Relaxed structures from a DFT study of HF adsorbed on bare monoclinic ZrO2(001)

They can include metastable forms and reference structures, such as a clean host or a free molecule. Learned potentials proposed many of the starting structures, and made any amorphous part.

A slab (FHO64Zr32), relaxed in r2SCAN+rVV10 with the first 24 atoms held:
98
Lattice="10.2553 0 0 0 10.4642 0 0 0 27" pbc="T T F"
O 4.068 3.734 5
O 9.196 3.734 5
O 4.068 8.966 5
O 9.196 8.966 5
O 1.314 1.067 5.239
O 6.441 1.067 5.239
O 1.314 6.299 5.239
O 6.441 6.299 5.239
Zr 2.827 5.001 5.897
Zr 7.954 5.001 5.897
Zr 2.827 10.233 5.897
Zr 7.954 10.233 5.897
Zr 0.121 2.426 6.085
Zr 5.249 2.426 6.085
Zr 0.121 7.658 6.085
Zr 5.249 7.658 6.085
O 1.55 3.726 6.686
O 6.678 3.726 6.686
O 1.55 8.959 6.686
O 6.678 8.959 6.686
O 3.697 1.302 6.989
O 8.825 1.302 6.989
O 3.697 6.534 6.989
O 8.825 6.534 6.989
O 3.956 3.981 7.602
O 9.077 3.998 7.619
O 3.96 9.226 7.581
O 9.081 9.217 7.623
O 0.931 1.572 7.984
O 6.056 1.587 7.971
O 0.931 6.805 7.97
O 6.067 6.807 7.953
Zr 2.494 2.836 8.503
Zr 7.619 2.835 8.508
Zr 2.508 8.056 8.479
Zr 7.62 8.063 8.511
Zr 4.804 0.235 8.804
Zr 9.945 0.22 8.83
Zr 4.836 5.447 8.798
Zr 9.923 5.481 8.818
O 1.215 4.183 9.341
O 6.383 9.445 9.32
O 6.359 4.152 9.369
O 1.207 9.359 9.368
O 3.25 1.314 9.741
O 8.397 1.321 9.744
O 3.296 6.544 9.703
O 8.396 6.554 9.726
O 3.638 9.123 10.14
O 3.595 3.868 10.222
O 8.734 3.892 10.257
O 8.769 9.138 10.276
O 5.705 6.286 10.586
O 0.504 1.014 10.687
O 5.632 1.053 10.662
O 0.538 6.31 10.684
Zr 2.068 4.964 11.136
Zr 7.22 5.022 11.186
Zr 2.098 10.18 11.154
Zr 7.218 10.257 11.154
Zr 4.455 7.656 11.392
Zr 4.338 2.36 11.519
Zr 9.511 2.392 11.489
Zr 9.604 7.702 11.544
O 6.055 8.83 11.923
O 0.772 3.676 12.012
O 5.796 3.8 12.071
O 0.88 8.935 12.171
O 2.957 6.483 12.303
O 2.854 1.177 12.392
O 7.933 1.352 12.383
O 8.137 6.527 12.36
O 3.391 9.065 12.754
O 3.138 3.885 12.909
O 8.244 3.997 12.97
O 8.316 9.259 13.036
O 5.385 6.733 13.214
O 5.2 1.556 13.34
O 0.089 1.556 13.381
O 0.244 6.861 13.459
Zr 2.041 7.745 13.781
Zr 6.674 2.835 13.852
Zr 1.555 2.865 13.93
Zr 4.259 5.274 13.945
Zr 6.757 8.074 13.866
Zr 3.882 0.174 14.128
Zr 9.152 5.522 14.092
Zr 8.926 0.426 14.164
O 5.554 9.446 14.646
O 0.346 4.211 14.765
O 5.617 4.161 14.86
O 2.972 6.389 14.917
O 2.768 1.666 14.972
O 7.881 6.749 14.978
O 7.742 1.652 15.067
O 2.348 9.36 15.072
F 9.959 9.879 15.5
H 1.642 9.734 15.618

A slab (FHO64Zr32), relaxed in r2SCAN+rVV10 with the first 24 atoms held:
98
Lattice="10.2553 0 0 0 10.4642 0 0 0 27" pbc="T T F"
O 4.068 3.734 5
O 9.196 3.734 5
O 4.068 8.966 5
O 9.196 8.966 5
O 1.314 1.067 5.239
O 6.441 1.067 5.239
O 1.314 6.299 5.239
O 6.441 6.299 5.239
Zr 2.827 5.001 5.897
Zr 7.954 5.001 5.897
Zr 2.827 10.233 5.897
Zr 7.954 10.233 5.897
Zr 0.121 2.426 6.085
Zr 5.249 2.426 6.085
Zr 0.121 7.658 6.085
Zr 5.249 7.658 6.085
O 1.55 3.726 6.686
O 6.678 3.726 6.686
O 1.55 8.959 6.686
O 6.678 8.959 6.686
O 3.697 1.302 6.989
O 8.825 1.302 6.989
O 3.697 6.534 6.989
O 8.825 6.534 6.989
O 3.952 3.989 7.613
O 9.082 3.991 7.611
O 3.956 9.223 7.597
O 9.082 9.221 7.61
O 0.933 1.576 7.971
O 6.055 1.584 7.977
O 0.932 6.808 7.963
O 6.06 6.813 7.969
Zr 2.49 2.837 8.508
Zr 7.619 2.839 8.501
Zr 2.497 8.062 8.49
Zr 7.626 8.064 8.507
Zr 4.81 0.228 8.81
Zr 9.936 0.233 8.814
Zr 4.817 5.465 8.81
Zr 9.938 5.469 8.812
O 1.229 4.18 9.345
O 6.362 4.182 9.345
O 1.217 9.391 9.347
O 6.363 9.413 9.339
O 3.262 1.316 9.744
O 8.394 1.33 9.73
O 3.272 6.549 9.72
O 8.404 6.554 9.732
O 3.615 3.877 10.246
O 8.735 3.9 10.239
O 3.626 9.118 10.19
O 8.754 9.132 10.239
O 0.524 1.055 10.649
O 0.547 6.303 10.641
O 5.66 6.278 10.647
O 5.632 1.027 10.666
Zr 2.093 10.215 11.139
Zr 2.094 5.008 11.161
Zr 7.202 4.991 11.166
Zr 7.204 10.219 11.168
Zr 4.385 2.378 11.504
Zr 9.51 2.395 11.473
Zr 4.398 7.648 11.47
Zr 9.592 7.667 11.492
O 5.94 3.637 12.005
O 0.762 3.732 12.027
O 5.972 8.874 12.03
O 0.836 8.935 12.06
O 2.968 6.474 12.344
O 2.868 1.249 12.398
O 8.024 1.259 12.363
O 8.06 6.526 12.365
O 3.215 9.181 12.844
O 3.165 3.928 12.944
O 8.342 9.165 12.934
O 8.297 3.957 12.972
O 0.158 1.561 13.306
O 5.351 6.736 13.303
O 0.239 6.804 13.341
O 5.276 1.49 13.366
Zr 6.93 7.869 13.774
Zr 6.735 2.793 13.896
Zr 1.574 2.88 13.877
Zr 1.708 8.146 14.001
Zr 3.836 0.29 14.103
Zr 9.15 0.251 14.078
Zr 4.052 5.439 14.055
Zr 9.264 5.446 14.056
O 5.554 4.152 14.741
O 0.303 9.406 14.736
O 0.408 4.194 14.805
O 5.748 9.365 14.796
O 7.904 1.51 14.997
O 2.753 1.673 14.975
O 2.761 6.599 14.952
O 7.98 6.675 14.985
F 2.974 9.34 15.372
H 5.632 9.221 15.744

A slab (FHO64Zr32), relaxed in r2SCAN+rVV10 with the first 24 atoms held:
98
Lattice="10.2553 0 0 0 10.4642 0 0 0 27" pbc="T T F"
O 4.068 3.734 5
O 9.196 3.734 5
O 4.068 8.966 5
O 9.196 8.966 5
O 1.314 1.067 5.239
O 6.441 1.067 5.239
O 1.314 6.299 5.239
O 6.441 6.299 5.239
Zr 2.827 5.001 5.897
Zr 7.954 5.001 5.897
Zr 2.827 10.233 5.897
Zr 7.954 10.233 5.897
Zr 0.121 2.426 6.085
Zr 5.249 2.426 6.085
Zr 0.121 7.658 6.085
Zr 5.249 7.658 6.085
O 1.55 3.726 6.686
O 6.678 3.726 6.686
O 1.55 8.959 6.686
O 6.678 8.959 6.686
O 3.697 1.302 6.989
O 8.825 1.302 6.989
O 3.697 6.534 6.989
O 8.825 6.534 6.989
O 3.957 3.992 7.59
O 9.086 3.988 7.61
O 3.953 9.218 7.611
O 9.081 9.227 7.614
O 0.928 1.58 7.972
O 6.057 1.582 7.971
O 0.929 6.814 7.979
O 6.054 6.822 7.973
Zr 2.5 2.831 8.488
Zr 7.628 2.83 8.502
Zr 2.489 8.075 8.51
Zr 7.62 8.07 8.502
Zr 4.824 0.221 8.812
Zr 9.929 0.244 8.818
Zr 4.804 5.467 8.802
Zr 9.94 5.46 8.819
O 1.223 4.159 9.347
O 6.382 4.207 9.309
O 1.228 9.426 9.342
O 6.365 9.405 9.348
O 3.272 1.315 9.731
O 8.39 1.321 9.729
O 3.258 6.551 9.738
O 8.395 6.559 9.738
O 3.633 3.888 10.173
O 8.766 3.898 10.246
O 3.605 9.112 10.243
O 8.742 9.129 10.246
O 5.654 1.023 10.638
O 0.526 1.062 10.668
O 0.513 6.265 10.666
O 5.633 6.263 10.662
Zr 2.099 4.978 11.149
Zr 7.205 4.987 11.139
Zr 2.079 10.23 11.158
Zr 7.216 10.238 11.178
Zr 4.399 2.404 11.439
Zr 9.578 2.44 11.524
Zr 4.368 7.6 11.509
Zr 9.519 7.633 11.475
O 6.016 3.582 11.928
O 0.803 8.902 12
O 5.9 8.923 12.029
O 0.867 3.687 12.094
O 2.882 1.302 12.37
O 8.1 1.267 12.365
O 2.881 6.448 12.389
O 7.996 6.509 12.373
O 3.304 3.898 12.815
O 3.173 9.16 12.939
O 8.328 3.957 12.966
O 8.285 9.19 12.976
O 5.324 1.507 13.271
O 0.127 6.783 13.338
O 5.253 6.771 13.35
O 0.226 1.599 13.397
Zr 1.882 2.708 13.882
Zr 6.776 2.798 13.852
Zr 1.596 8.07 13.898
Zr 6.707 8.06 13.876
Zr 4.13 0.142 14.044
Zr 9.187 0.266 14.081
Zr 3.962 5.41 14.136
Zr 9.017 5.566 14.055
O 5.654 4.216 14.639
O 0.398 9.417 14.749
O 0.262 4.201 14.841
O 5.573 9.398 14.802
O 2.82 1.284 14.963
O 7.916 1.493 14.98
O 2.772 6.833 14.969
O 7.858 6.794 15.013
F 2.79 4.027 15.307
H 0.78 4.533 15.588

A slab (FHO64Zr32), relaxed in r2SCAN+rVV10 with the first 24 atoms held:
98
Lattice="10.2553 0 0 0 10.4642 0 0 0 27" pbc="T T F"
O 4.068 3.734 5
O 9.196 3.734 5
O 4.068 8.966 5
O 9.196 8.966 5
O 1.314 1.067 5.239
O 6.441 1.067 5.239
O 1.314 6.299 5.239
O 6.441 6.299 5.239
Zr 2.827 5.001 5.897
Zr 7.954 5.001 5.897
Zr 2.827 10.233 5.897
Zr 7.954 10.233 5.897
Zr 0.121 2.426 6.085
Zr 5.249 2.426 6.085
Zr 0.121 7.658 6.085
Zr 5.249 7.658 6.085
O 1.55 3.726 6.686
O 6.678 3.726 6.686
O 1.55 8.959 6.686
O 6.678 8.959 6.686
O 3.697 1.302 6.989
O 8.825 1.302 6.989
O 3.697 6.534 6.989
O 8.825 6.534 6.989
O 3.962 3.996 7.573
O 9.087 3.986 7.616
O 3.954 9.207 7.605
O 9.08 9.232 7.615
O 0.927 1.58 7.973
O 6.064 1.576 7.953
O 0.928 6.809 7.99
O 6.051 6.823 7.979
Zr 2.509 2.828 8.475
Zr 7.629 2.825 8.507
Zr 2.49 8.071 8.514
Zr 7.623 8.064 8.5
Zr 4.843 0.205 8.792
Zr 9.921 0.252 8.819
Zr 9.946 5.447 8.831
Zr 4.802 5.463 8.808
O 6.396 4.223 9.3
O 1.22 9.428 9.342
O 1.213 4.137 9.369
O 6.367 9.38 9.361
O 3.289 1.298 9.702
O 8.383 1.303 9.718
O 8.391 6.55 9.746
O 3.236 6.538 9.76
O 3.641 3.881 10.111
O 3.592 9.091 10.235
O 8.737 9.117 10.248
O 8.786 3.899 10.255
O 5.703 1.031 10.575
O 0.539 1.091 10.689
O 0.497 6.256 10.697
O 5.604 6.253 10.689
Zr 2.123 4.982 11.144
Zr 7.224 5.011 11.141
Zr 2.089 10.23 11.13
Zr 7.226 10.254 11.177
Zr 4.45 2.403 11.368
Zr 9.479 7.617 11.482
Zr 9.642 2.505 11.565
Zr 4.335 7.581 11.556
O 6.077 3.56 11.879
O 0.754 8.929 12.006
O 5.807 9.014 12.051
O 0.912 3.74 12.177
O 2.961 1.262 12.315
O 8.14 1.321 12.358
O 7.911 6.587 12.377
O 2.822 6.423 12.457
O 3.454 3.839 12.673
O 3.121 9.136 12.92
O 8.328 4.036 12.971
O 8.245 9.248 12.959
O 5.4 1.493 13.194
O 0.069 6.808 13.406
O 5.163 6.825 13.388
O 0.229 1.69 13.487
Zr 2.059 2.64 13.846
Zr 6.819 2.794 13.804
Zr 6.643 8.098 13.861
Zr 1.492 8.171 13.852
Zr 4.223 0.095 13.957
Zr 9.158 0.328 14.066
Zr 3.939 5.23 14.121
Zr 8.889 5.663 14.166
O 5.625 4.186 14.597
O 0.362 9.458 14.755
O 2.973 1.208 14.942
O 5.584 9.426 14.86
O 7.871 1.488 14.977
O 2.484 4.175 14.998
O 7.728 6.916 15.065
O 2.77 6.975 15.103
F 9.667 4.491 15.499
H 2.462 6.717 15.981
